Relaxed structures from a DFT study of SiH3N(C(CH3)(NCH(CH3)2))(CH(CH3)2) adsorbed on Si-terminated CoSi2(111)

They can include metastable forms and reference structures, such as a clean host or a free molecule. Learned potentials proposed many of the starting structures, and made any amorphous part.

A slab (C8Co48H20N2Si97), relaxed in rev-vdW-DF2 with the first 72 atoms held:
175
Lattice="13.1029 0 0 -6.5515 11.3475 0 0 0 30" pbc="T T F"
Si 4.368 0 6
Si 10.919 0 6
Si 1.092 1.891 6
Si 7.643 1.891 6
Si -2.184 3.783 6
Si 4.368 3.783 6
Si 1.092 5.674 6
Si 7.643 5.674 6
Si -2.184 7.565 6
Si 4.368 7.565 6
Si -5.46 9.456 6
Si 1.092 9.456 6
Co 2.184 0 6.772
Co 8.735 0 6.772
Co -1.092 1.891 6.772
Co 5.46 1.891 6.772
Co 2.184 3.783 6.772
Co 8.735 3.783 6.772
Co -1.092 5.674 6.772
Co 5.459 5.674 6.772
Co -4.368 7.565 6.772
Co 2.184 7.565 6.772
Co -1.092 9.456 6.772
Co 5.459 9.456 6.772
Si 0 0 7.544
Si 6.551 0 7.544
Si 3.276 1.891 7.544
Si 9.827 1.891 7.544
Si 0 3.783 7.544
Si 6.551 3.783 7.544
Si -3.276 5.674 7.544
Si 3.276 5.674 7.544
Si 0 7.565 7.544
Si 6.551 7.565 7.544
Si -3.276 9.456 7.544
Si 3.276 9.456 7.544
Si 2.184 0 9.088
Si 8.735 0 9.088
Si -1.092 1.891 9.088
Si 5.46 1.891 9.088
Si 2.184 3.783 9.088
Si 8.735 3.783 9.088
Si -1.092 5.674 9.088
Si 5.459 5.674 9.088
Si -4.368 7.565 9.088
Si 2.184 7.565 9.088
Si -1.092 9.456 9.088
Si 5.459 9.456 9.088
Co 0 0 9.861
Co 6.551 0 9.861
Co 3.276 1.891 9.861
Co 9.827 1.891 9.861
Co 0 3.783 9.861
Co 6.551 3.783 9.861
Co -3.276 5.674 9.861
Co 3.276 5.674 9.861
Co 0 7.565 9.861
Co 6.551 7.565 9.861
Co -3.276 9.456 9.861
Co 3.276 9.456 9.861
Si 4.368 0 10.633
Si 10.919 0 10.633
Si 1.092 1.891 10.633
Si 7.643 1.891 10.633
Si -2.184 3.783 10.633
Si 4.368 3.783 10.633
Si 1.092 5.674 10.633
Si 7.643 5.674 10.633
Si -2.184 7.565 10.633
Si 4.368 7.565 10.633
Si -5.46 9.456 10.633
Si 1.092 9.456 10.633
Si 3.272 1.887 12.186
Si 9.824 1.885 12.187
Si -0.002 3.778 12.185
Si 6.547 3.777 12.187
Si 3.272 5.669 12.187
Si 9.825 5.668 12.186
Si -0.003 7.561 12.186
Si 6.547 7.56 12.185
Si -3.279 9.451 12.187
Si 3.273 9.452 12.185
Si -0.004 11.342 12.186
Si 6.548 11.342 12.185
Co 1.088 1.887 12.937
Co 7.639 1.885 12.938
Co 4.364 3.778 12.94
Co 10.918 3.777 12.937
Co 1.087 5.67 12.938
Co 7.64 5.669 12.937
Co -2.187 7.559 12.939
Co 4.364 7.561 12.939
Co 1.089 9.452 12.937
Co 7.638 9.451 12.937
Co -2.187 11.343 12.94
Co 4.365 11.342 12.94
Si 5.456 1.887 13.725
Si 12.008 1.886 13.723
Si 2.18 3.779 13.721
Si 8.733 3.777 13.714
Si -1.095 5.669 13.725
Si 5.456 5.67 13.721
Si 2.181 7.561 13.722
Si 8.732 7.561 13.72
Si -1.095 9.452 13.72
Si 5.456 9.451 13.725
Si -4.372 11.343 13.718
Si 2.181 11.343 13.724
Si 1.089 1.889 15.254
Si 7.637 1.888 15.256
Si -2.182 3.782 15.254
Si 4.367 3.78 15.258
Si 1.087 5.672 15.254
Si 7.642 5.672 15.256
Si -2.184 7.561 15.255
Si 4.367 7.564 15.255
Si 1.09 9.456 15.254
Si 7.638 9.452 15.254
Si -2.185 11.346 15.259
Si 4.367 11.342 15.256
Co 5.454 1.889 16.029
Co 12.01 1.887 16.025
Co 2.18 3.779 16.021
Co 8.735 3.778 16.009
Co -1.095 5.67 16.03
Co 5.459 5.669 16.022
Co 2.18 7.564 16.022
Co 8.732 7.561 16.021
Co -1.093 9.453 16.02
Co 5.456 9.451 16.029
Co -4.372 11.342 16.015
Co 2.179 11.343 16.027
Si 3.266 1.883 16.71
Si 9.826 1.883 16.689
Si -0.002 3.777 16.716
Si 6.556 3.776 16.715
Si 3.268 5.675 16.69
Si 9.821 5.668 16.711
Si -0.003 7.563 16.713
Si 6.549 7.559 16.716
Si -3.28 9.45 16.698
Si 3.272 9.453 16.715
Si -0.003 11.345 16.721
Si 6.55 11.343 16.713
H 4.675 4.781 19.091
H -1.999 10.876 19.134
H 9.055 3.176 19.154
H 7.921 5.596 19.215
H 3.256 1.648 19.345
H 3.395 3.602 19.443
C 4.295 4.08 19.849
H -3.618 10.599 19.84
C -2.637 11.068 20.011
H 7.345 1.57 20.122
C 3.772 1.223 20.245
C 9.061 2.866 20.21
C 5.331 3.046 20.218
H 9.735 2.001 20.303
N 5.095 1.793 20.398
N 6.646 3.505 20.365
Si 7.152 5.193 20.433
H 5.968 6.079 20.574
C 7.666 2.462 20.683
H 3.995 4.671 20.728
H 9.496 3.679 20.812
H -2.162 10.593 20.883
H 1.906 1.026 21.355
C 2.892 1.502 21.47
H 2.739 2.579 21.625
H 8.03 5.382 21.624
C 7.655 2.122 22.174
H 3.373 1.092 22.371
H 8.36 1.303 22.381
H 6.652 1.802 22.485
H 7.96 2.993 22.776

A slab (C8Co48H20N2Si97), relaxed in rev-vdW-DF2 with the first 72 atoms held:
175
Lattice="13.1029 0 0 -6.5515 11.3475 0 0 0 30" pbc="T T F"
Si 4.368 0 6
Si 10.919 0 6
Si 1.092 1.891 6
Si 7.643 1.891 6
Si -2.184 3.783 6
Si 4.368 3.783 6
Si 1.092 5.674 6
Si 7.643 5.674 6
Si -2.184 7.565 6
Si 4.368 7.565 6
Si -5.46 9.456 6
Si 1.092 9.456 6
Co 2.184 0 6.772
Co 8.735 0 6.772
Co -1.092 1.891 6.772
Co 5.46 1.891 6.772
Co 2.184 3.783 6.772
Co 8.735 3.783 6.772
Co -1.092 5.674 6.772
Co 5.459 5.674 6.772
Co -4.368 7.565 6.772
Co 2.184 7.565 6.772
Co -1.092 9.456 6.772
Co 5.459 9.456 6.772
Si 0 0 7.544
Si 6.551 0 7.544
Si 3.276 1.891 7.544
Si 9.827 1.891 7.544
Si 0 3.783 7.544
Si 6.551 3.783 7.544
Si -3.276 5.674 7.544
Si 3.276 5.674 7.544
Si 0 7.565 7.544
Si 6.551 7.565 7.544
Si -3.276 9.456 7.544
Si 3.276 9.456 7.544
Si 2.184 0 9.088
Si 8.735 0 9.088
Si -1.092 1.891 9.088
Si 5.46 1.891 9.088
Si 2.184 3.783 9.088
Si 8.735 3.783 9.088
Si -1.092 5.674 9.088
Si 5.459 5.674 9.088
Si -4.368 7.565 9.088
Si 2.184 7.565 9.088
Si -1.092 9.456 9.088
Si 5.459 9.456 9.088
Co 0 0 9.861
Co 6.551 0 9.861
Co 3.276 1.891 9.861
Co 9.827 1.891 9.861
Co 0 3.783 9.861
Co 6.551 3.783 9.861
Co -3.276 5.674 9.861
Co 3.276 5.674 9.861
Co 0 7.565 9.861
Co 6.551 7.565 9.861
Co -3.276 9.456 9.861
Co 3.276 9.456 9.861
Si 4.368 0 10.633
Si 10.919 0 10.633
Si 1.092 1.891 10.633
Si 7.643 1.891 10.633
Si -2.184 3.783 10.633
Si 4.368 3.783 10.633
Si 1.092 5.674 10.633
Si 7.643 5.674 10.633
Si -2.184 7.565 10.633
Si 4.368 7.565 10.633
Si -5.46 9.456 10.633
Si 1.092 9.456 10.633
Si 3.274 1.886 12.186
Si 9.824 1.888 12.186
Si -0.002 3.777 12.186
Si 6.549 3.778 12.186
Si 3.273 5.667 12.185
Si 9.825 5.67 12.187
Si -0.003 7.559 12.185
Si 6.55 7.559 12.186
Si 3.272 9.45 12.186
Si -3.277 9.452 12.186
Si -0.004 11.342 12.187
Si 6.551 11.343 12.185
Co 1.091 1.887 12.938
Co 7.639 1.887 12.939
Co 4.366 3.777 12.939
Co 10.916 3.778 12.938
Co 1.09 5.668 12.937
Co 7.642 5.668 12.94
Co -2.186 7.561 12.938
Co 4.365 7.556 12.936
Co 1.088 9.449 12.937
Co 7.643 9.452 12.938
Co -2.187 11.342 12.941
Co 4.366 11.344 12.934
Si 5.457 1.887 13.724
Si 12.01 1.887 13.719
Si 2.183 3.778 13.724
Si 8.733 3.777 13.726
Si -1.094 5.67 13.72
Si 5.459 5.668 13.725
Si 2.182 7.56 13.722
Si 8.733 7.56 13.723
Si -1.095 9.452 13.726
Si 5.458 9.451 13.71
Si -4.371 11.344 13.726
Si 2.181 11.342 13.714
Si 10.921 0.002 15.251
Si 1.093 1.889 15.254
Si 7.643 1.89 15.258
Si 4.368 3.78 15.257
Si 10.918 3.781 15.257
Si 1.092 5.673 15.254
Si 7.645 5.667 15.257
Si -2.185 7.565 15.256
Si 4.368 7.557 15.251
Si -5.458 9.456 15.257
Si 1.087 9.452 15.254
Si -2.189 11.345 15.259
Co 5.455 1.887 16.024
Co 12.01 1.89 16.019
Co 2.185 3.78 16.026
Co 8.737 3.774 16.029
Co -1.093 5.672 16.018
Co 5.46 5.667 16.029
Co 2.182 7.56 16.024
Co 8.733 7.561 16.024
Co -1.095 9.453 16.03
Co 5.461 9.451 16.002
Co -4.375 11.345 16.03
Co 2.182 11.343 16.01
Si 13.087 0.001 16.722
Si 3.272 1.887 16.717
Si 9.83 1.875 16.725
Si 0.003 3.779 16.698
Si 6.552 3.775 16.717
Si 3.275 5.671 16.717
Si 9.825 5.672 16.709
Si -0.002 7.56 16.715
Si 6.548 7.561 16.703
Si -3.281 9.452 16.718
Si 3.281 9.452 16.675
Si 0 11.346 16.706
H 10.812 3.736 18.813
H 7.269 9.813 18.971
H 7.72 1.67 19.139
H 1.978 10.877 19.294
H 4.954 8.97 19.436
H -0.87 1.803 19.744
H 2.984 9.472 19.69
C -1.853 3.708 19.823
H -0.865 4.19 19.773
H 7.294 8.332 19.966
C 6.997 9.392 19.951
C 2.721 10.489 20.007
C 10.498 0.025 20.074
N 10.236 1.408 20.091
N 5.165 10.965 20.148
C 5.5 9.548 20.216
Si 8.581 1.998 20.314
C 11.427 2.279 20.325
H 8.631 3.469 20.486
H -2.482 4.32 20.486
H -5.53 9.934 20.718
H 2.24 10.418 20.996
H 7.96 1.39 21.529
C 5.154 8.964 21.593
H 5.465 7.91 21.652
C -1.278 2.266 21.803
H 4.078 9.014 21.807
H -0.352 2.843 21.951
H 12 1.24 22.149
H 11.037 2.728 22.42
H 5.685 9.525 22.377

A slab (C8Co48H20N2Si97), relaxed in rev-vdW-DF2 with the first 72 atoms held:
175
Lattice="13.1029 0 0 -6.5515 11.3475 0 0 0 30" pbc="T T F"
Si 4.368 0 6
Si 10.919 0 6
Si 1.092 1.891 6
Si 7.643 1.891 6
Si -2.184 3.783 6
Si 4.368 3.783 6
Si 1.092 5.674 6
Si 7.643 5.674 6
Si -2.184 7.565 6
Si 4.368 7.565 6
Si -5.46 9.456 6
Si 1.092 9.456 6
Co 2.184 0 6.772
Co 8.735 0 6.772
Co -1.092 1.891 6.772
Co 5.46 1.891 6.772
Co 2.184 3.783 6.772
Co 8.735 3.783 6.772
Co -1.092 5.674 6.772
Co 5.459 5.674 6.772
Co -4.368 7.565 6.772
Co 2.184 7.565 6.772
Co -1.092 9.456 6.772
Co 5.459 9.456 6.772
Si 0 0 7.544
Si 6.551 0 7.544
Si 3.276 1.891 7.544
Si 9.827 1.891 7.544
Si 0 3.783 7.544
Si 6.551 3.783 7.544
Si -3.276 5.674 7.544
Si 3.276 5.674 7.544
Si 0 7.565 7.544
Si 6.551 7.565 7.544
Si -3.276 9.456 7.544
Si 3.276 9.456 7.544
Si 2.184 0 9.088
Si 8.735 0 9.088
Si -1.092 1.891 9.088
Si 5.46 1.891 9.088
Si 2.184 3.783 9.088
Si 8.735 3.783 9.088
Si -1.092 5.674 9.088
Si 5.459 5.674 9.088
Si -4.368 7.565 9.088
Si 2.184 7.565 9.088
Si -1.092 9.456 9.088
Si 5.459 9.456 9.088
Co 0 0 9.861
Co 6.551 0 9.861
Co 3.276 1.891 9.861
Co 9.827 1.891 9.861
Co 0 3.783 9.861
Co 6.551 3.783 9.861
Co -3.276 5.674 9.861
Co 3.276 5.674 9.861
Co 0 7.565 9.861
Co 6.551 7.565 9.861
Co -3.276 9.456 9.861
Co 3.276 9.456 9.861
Si 4.368 0 10.633
Si 10.919 0 10.633
Si 1.092 1.891 10.633
Si 7.643 1.891 10.633
Si -2.184 3.783 10.633
Si 4.368 3.783 10.633
Si 1.092 5.674 10.633
Si 7.643 5.674 10.633
Si -2.184 7.565 10.633
Si 4.368 7.565 10.633
Si -5.46 9.456 10.633
Si 1.092 9.456 10.633
Si 3.272 1.887 12.186
Si 9.824 1.884 12.186
Si -0.002 3.776 12.186
Si 6.547 3.776 12.185
Si 3.274 5.669 12.186
Si 9.823 5.666 12.185
Si 0 7.559 12.186
Si 6.547 7.561 12.186
Si -3.279 9.452 12.186
Si 3.275 9.451 12.186
Si -0.003 11.342 12.186
Si 6.548 11.344 12.186
Co 1.089 1.886 12.941
Co 7.64 1.885 12.939
Co 4.364 3.778 12.94
Co 10.917 3.775 12.938
Co 1.092 5.667 12.939
Co 7.638 5.668 12.935
Co -2.186 7.558 12.934
Co 4.364 7.56 12.939
Co 1.093 9.451 12.938
Co 7.639 9.453 12.937
Co -2.188 11.345 12.939
Co 4.365 11.343 12.94
Si 5.457 1.888 13.724
Si 12.009 1.886 13.726
Si 2.182 3.776 13.726
Si 8.733 3.778 13.718
Si -1.093 5.668 13.717
Si 5.456 5.669 13.724
Si 2.182 7.56 13.724
Si 8.732 7.56 13.712
Si -1.093 9.452 13.71
Si 5.457 9.452 13.725
Si -4.371 11.343 13.726
Si 2.182 11.344 13.725
Si -2.183 7.561 15.249
Si 4.366 0 15.258
Si 1.091 1.886 15.259
Si 7.643 1.892 15.255
Si 4.366 3.781 15.257
Si 10.919 3.777 15.257
Si 1.095 5.668 15.256
Si 7.639 5.67 15.251
Si 4.365 7.563 15.256
Si 1.096 9.454 15.255
Si 7.641 9.456 15.254
Si 4.367 11.345 15.257
Co 5.458 1.891 16.026
Co 12.01 1.886 16.028
Co 2.182 3.776 16.03
Co 8.734 3.783 16.016
Co -1.093 5.665 16.015
Co 5.455 5.669 16.026
Co 2.183 7.561 16.028
Co 8.733 7.561 16.007
Co -1.09 9.452 16.002
Co 5.457 9.453 16.028
Co -4.369 11.34 16.03
Co 2.183 11.344 16.028
Si 6.548 -0.001 16.7
Si 3.274 1.884 16.718
Si 9.825 1.888 16.709
Si -0.002 3.777 16.716
Si 6.553 3.781 16.717
Si -3.275 5.681 16.702
Si 3.272 5.668 16.717
Si -0.005 7.554 16.695
Si 6.547 7.559 16.693
Si -3.268 9.445 16.7
Si 3.273 9.452 16.718
Si 6.55 11.342 16.72
H -0.199 9.501 19.038
H 10.518 4.117 19.091
H -4.958 8.911 19.213
H -2.21 11.151 19.29
H 8.368 5.411 19.387
H 7.598 7.267 19.603
H 9.24 3.154 19.884
H -0.993 7.265 19.92
C 9.899 4.028 19.997
C 8.212 8.104 19.958
C -0.049 9.194 20.084
C 9.088 5.304 20.23
C -3.466 7.651 20.175
H 0.947 8.732 20.157
N -3.087 6.424 20.281
N -2.492 8.656 20.282
Si -2.784 10.388 20.44
C -1.098 8.177 20.531
H -4.239 10.659 20.523
H -0.033 10.096 20.717
H 10.578 3.856 20.848
H 7.77 8.479 20.894
H 7.646 4.293 21.514
C 8.29 5.185 21.535
H 7.652 6.063 21.709
H -2.133 10.879 21.69
C -0.905 7.798 22
H 0.101 7.377 22.151
H -1.643 7.045 22.301
H 8.983 5.092 22.386
H -1.004 8.683 22.647

A slab (C8Co48H20N2Si97), relaxed in rev-vdW-DF2 with the first 72 atoms held:
175
Lattice="13.1029 0 0 -6.5515 11.3475 0 0 0 30" pbc="T T F"
Si 4.368 0 6
Si 10.919 0 6
Si 1.092 1.891 6
Si 7.643 1.891 6
Si -2.184 3.783 6
Si 4.368 3.783 6
Si 1.092 5.674 6
Si 7.643 5.674 6
Si -2.184 7.565 6
Si 4.368 7.565 6
Si -5.46 9.456 6
Si 1.092 9.456 6
Co 2.184 0 6.772
Co 8.735 0 6.772
Co -1.092 1.891 6.772
Co 5.46 1.891 6.772
Co 2.184 3.783 6.772
Co 8.735 3.783 6.772
Co -1.092 5.674 6.772
Co 5.459 5.674 6.772
Co -4.368 7.565 6.772
Co 2.184 7.565 6.772
Co -1.092 9.456 6.772
Co 5.459 9.456 6.772
Si 0 0 7.544
Si 6.551 0 7.544
Si 3.276 1.891 7.544
Si 9.827 1.891 7.544
Si 0 3.783 7.544
Si 6.551 3.783 7.544
Si -3.276 5.674 7.544
Si 3.276 5.674 7.544
Si 0 7.565 7.544
Si 6.551 7.565 7.544
Si -3.276 9.456 7.544
Si 3.276 9.456 7.544
Si 2.184 0 9.088
Si 8.735 0 9.088
Si -1.092 1.891 9.088
Si 5.46 1.891 9.088
Si 2.184 3.783 9.088
Si 8.735 3.783 9.088
Si -1.092 5.674 9.088
Si 5.459 5.674 9.088
Si -4.368 7.565 9.088
Si 2.184 7.565 9.088
Si -1.092 9.456 9.088
Si 5.459 9.456 9.088
Co 0 0 9.861
Co 6.551 0 9.861
Co 3.276 1.891 9.861
Co 9.827 1.891 9.861
Co 0 3.783 9.861
Co 6.551 3.783 9.861
Co -3.276 5.674 9.861
Co 3.276 5.674 9.861
Co 0 7.565 9.861
Co 6.551 7.565 9.861
Co -3.276 9.456 9.861
Co 3.276 9.456 9.861
Si 4.368 0 10.633
Si 10.919 0 10.633
Si 1.092 1.891 10.633
Si 7.643 1.891 10.633
Si -2.184 3.783 10.633
Si 4.368 3.783 10.633
Si 1.092 5.674 10.633
Si 7.643 5.674 10.633
Si -2.184 7.565 10.633
Si 4.368 7.565 10.633
Si -5.46 9.456 10.633
Si 1.092 9.456 10.633
Si 3.273 1.885 12.186
Si 9.824 1.886 12.185
Si -0.003 3.776 12.185
Si 6.548 3.777 12.186
Si 3.273 5.669 12.186
Si 9.824 5.669 12.187
Si -0.003 7.561 12.186
Si 6.549 7.56 12.186
Si -3.279 9.451 12.186
Si 3.273 9.452 12.186
Si -0.004 11.343 12.185
Si 6.548 11.343 12.185
Co 1.088 1.886 12.938
Co 7.64 1.886 12.938
Co 4.364 3.777 12.939
Co 10.917 3.776 12.937
Co 1.088 5.668 12.937
Co 7.639 5.669 12.94
Co -2.187 7.561 12.938
Co 4.366 7.561 12.938
Co 1.088 9.454 12.937
Co 7.639 9.452 12.937
Co -2.187 11.341 12.938
Co 4.365 11.344 12.94
Si 5.457 1.886 13.722
Si 12.008 1.887 13.725
Si 2.18 3.778 13.72
Si 8.733 3.778 13.719
Si -1.096 5.669 13.719
Si 5.456 5.669 13.723
Si 2.181 7.562 13.713
Si 8.732 7.561 13.72
Si -1.095 9.452 13.725
Si 5.457 9.452 13.723
Si -4.371 11.343 13.721
Si 2.181 11.344 13.723
Si 10.919 0.001 15.256
Si 1.088 1.89 15.255
Si 7.642 1.889 15.255
Si 4.365 3.781 15.258
Si 10.919 3.778 15.254
Si 1.089 5.673 15.255
Si 7.64 5.672 15.26
Si -2.186 7.565 15.255
Si 4.367 7.561 15.255
Si 1.087 9.457 15.254
Si 7.641 9.454 15.254
Si -2.184 11.342 15.254
Co 5.457 1.887 16.023
Co 12.009 1.888 16.029
Co 2.18 3.782 16.02
Co 8.734 3.779 16.017
Co -1.096 5.67 16.018
Co 5.456 5.668 16.027
Co 2.18 7.564 16.009
Co 8.731 7.563 16.019
Co -1.095 9.453 16.03
Co 5.458 9.452 16.026
Co -4.372 11.342 16.022
Co 2.18 11.345 16.025
Si 3.27 1.881 16.689
Si 9.823 1.889 16.714
Si -0.002 3.78 16.713
Si 6.553 3.775 16.711
Si 3.27 5.678 16.712
Si 9.825 5.67 16.701
Si -0.002 7.558 16.709
Si 6.545 7.561 16.717
Si -3.281 9.451 16.713
Si 3.275 9.455 16.691
Si -0.003 11.345 16.717
Si 6.549 11.343 16.715
H 3.187 3.586 19.116
H 7.803 6.159 19.133
H 0.868 5.919 19.207
H 2.363 8.169 19.16
H 6.627 3.969 19.326
H 4.868 3.099 19.409
C 4.007 3.617 19.848
H 8.857 4.899 19.838
C 7.955 5.507 20.007
H 4.614 7.516 20.137
C 6.732 4.621 20.233
C 4.369 5.035 20.221
C 2.624 8.335 20.215
H 3.027 9.355 20.305
Si 1.597 5.499 20.445
N 5.57 5.47 20.393
N 3.305 5.93 20.38
H 1.443 4.034 20.628
H 3.684 3.047 20.733
C 3.68 7.34 20.695
H 1.701 8.299 20.816
H 8.12 6.153 20.884
H 7.85 3.105 21.33
C 6.938 3.71 21.449
H 6.089 3.028 21.597
H 0.976 6.189 21.611
C 3.974 7.508 22.186
H 7.045 4.324 22.356
H 4.319 8.532 22.392
H 4.76 6.809 22.5
H 3.068 7.327 22.785

A slab (C8Co48H20N2Si97), relaxed in rev-vdW-DF2 with the first 72 atoms held:
175
Lattice="13.1029 0 0 -6.5515 11.3475 0 0 0 30" pbc="T T F"
Si 4.368 0 6
Si 10.919 0 6
Si 1.092 1.891 6
Si 7.643 1.891 6
Si -2.184 3.783 6
Si 4.368 3.783 6
Si 1.092 5.674 6
Si 7.643 5.674 6
Si -2.184 7.565 6
Si 4.368 7.565 6
Si -5.46 9.456 6
Si 1.092 9.456 6
Co 2.184 0 6.772
Co 8.735 0 6.772
Co -1.092 1.891 6.772
Co 5.46 1.891 6.772
Co 2.184 3.783 6.772
Co 8.735 3.783 6.772
Co -1.092 5.674 6.772
Co 5.459 5.674 6.772
Co -4.368 7.565 6.772
Co 2.184 7.565 6.772
Co -1.092 9.456 6.772
Co 5.459 9.456 6.772
Si 0 0 7.544
Si 6.551 0 7.544
Si 3.276 1.891 7.544
Si 9.827 1.891 7.544
Si 0 3.783 7.544
Si 6.551 3.783 7.544
Si -3.276 5.674 7.544
Si 3.276 5.674 7.544
Si 0 7.565 7.544
Si 6.551 7.565 7.544
Si -3.276 9.456 7.544
Si 3.276 9.456 7.544
Si 2.184 0 9.088
Si 8.735 0 9.088
Si -1.092 1.891 9.088
Si 5.46 1.891 9.088
Si 2.184 3.783 9.088
Si 8.735 3.783 9.088
Si -1.092 5.674 9.088
Si 5.459 5.674 9.088
Si -4.368 7.565 9.088
Si 2.184 7.565 9.088
Si -1.092 9.456 9.088
Si 5.459 9.456 9.088
Co 0 0 9.861
Co 6.551 0 9.861
Co 3.276 1.891 9.861
Co 9.827 1.891 9.861
Co 0 3.783 9.861
Co 6.551 3.783 9.861
Co -3.276 5.674 9.861
Co 3.276 5.674 9.861
Co 0 7.565 9.861
Co 6.551 7.565 9.861
Co -3.276 9.456 9.861
Co 3.276 9.456 9.861
Si 4.368 0 10.633
Si 10.919 0 10.633
Si 1.092 1.891 10.633
Si 7.643 1.891 10.633
Si -2.184 3.783 10.633
Si 4.368 3.783 10.633
Si 1.092 5.674 10.633
Si 7.643 5.674 10.633
Si -2.184 7.565 10.633
Si 4.368 7.565 10.633
Si -5.46 9.456 10.633
Si 1.092 9.456 10.633
Si 3.271 1.891 12.186
Si 9.827 1.887 12.181
Si -0.004 3.778 12.186
Si 6.553 3.78 12.186
Si 3.277 5.673 12.184
Si 9.823 5.667 12.186
Si -0.004 7.562 12.184
Si 6.553 7.559 12.187
Si -3.281 9.455 12.184
Si 3.277 9.456 12.186
Si -0.001 11.345 12.186
Si 6.55 11.345 12.187
Co 4.364 0 12.935
Co 10.921 0 12.946
Co 1.086 1.888 12.941
Co 7.646 1.891 12.941
Co 4.369 3.783 12.935
Co 10.916 3.776 12.943
Co 1.093 5.671 12.932
Co 7.644 5.667 12.944
Co -2.192 7.564 12.932
Co 4.368 7.565 12.941
Co 1.09 9.452 12.934
Co 7.641 9.452 12.94
Si 8.738 0.001 13.708
Si 5.459 1.892 13.712
Si 12.003 1.89 13.737
Si 2.183 3.78 13.715
Si 8.739 3.774 13.736
Si -1.093 5.674 13.702
Si 5.462 5.672 13.722
Si 2.186 7.564 13.717
Si 8.733 7.561 13.726
Si -1.096 9.455 13.711
Si 5.46 9.456 13.724
Si -4.373 11.346 13.722
Si 4.358 0 15.248
Si 4.37 3.79 15.249
Si 1.101 5.68 15.246
Si -2.189 7.571 15.246
Si 1.092 9.452 15.245
Si 10.918 0.015 15.275
Si 1.082 1.894 15.257
Si 7.655 1.895 15.267
Si -2.185 3.787 15.268
Si 7.654 5.66 15.261
Si 4.373 7.561 15.256
Si -5.454 9.453 15.256
Co 2.18 0.004 16.026
Co 8.737 0.008 15.997
Co 5.454 1.895 16.007
Co 2.187 3.782 16.014
Co 8.753 3.753 16.049
Co -1.085 5.692 15.988
Co 5.467 5.674 16.028
Co 2.185 7.565 16.022
Co 8.733 7.558 16.031
Co -1.097 9.452 16.011
Co 5.465 9.451 16.023
Co 11.989 1.901 16.051
Si -0.012 11.34 16.639
Si 3.283 1.894 16.693
Si 0.001 3.797 16.665
Si 6.553 3.782 16.695
Si -3.269 5.668 16.695
Si 3.279 5.672 16.707
Si 0 7.568 16.704
Si 6.552 7.564 16.717
Si -3.278 9.456 16.709
Si 3.274 9.455 16.668
Si 6.546 11.344 16.688
Si 9.849 1.882 16.939
H 7.658 1.725 18.35
H -2.296 4.057 18.585
N 9.663 1.565 18.828
H 1.159 2.017 18.752
C 8.234 1.564 19.277
H 1.236 10.759 19.304
C 10.657 0.977 19.54
H 3.254 10.361 19.455
N 11.775 1.697 19.742
Si -1.558 3.501 19.74
H 8.346 3.704 19.673
H 13.064 0.057 19.849
C 1.19 1.782 19.825
C 7.667 0.305 19.932
H -0.207 4.1 19.856
H 4.969 10.388 19.887
H 2.043 1.108 19.991
C 4.011 10.906 20.025
H 6.586 0.464 20.066
C 8 2.786 20.169
C -0.081 1.07 20.281
H 1.376 2.71 20.382
H 6.922 2.892 20.369
H 8.098 0.117 20.926
H 10.798 3.759 21.009
H 8.523 2.681 21.133
H 3.761 10.856 21.096
C -0.139 0.981 21.808
H 12.096 0.411 22.164
H 0.771 0.489 22.182
H -0.182 1.988 22.248
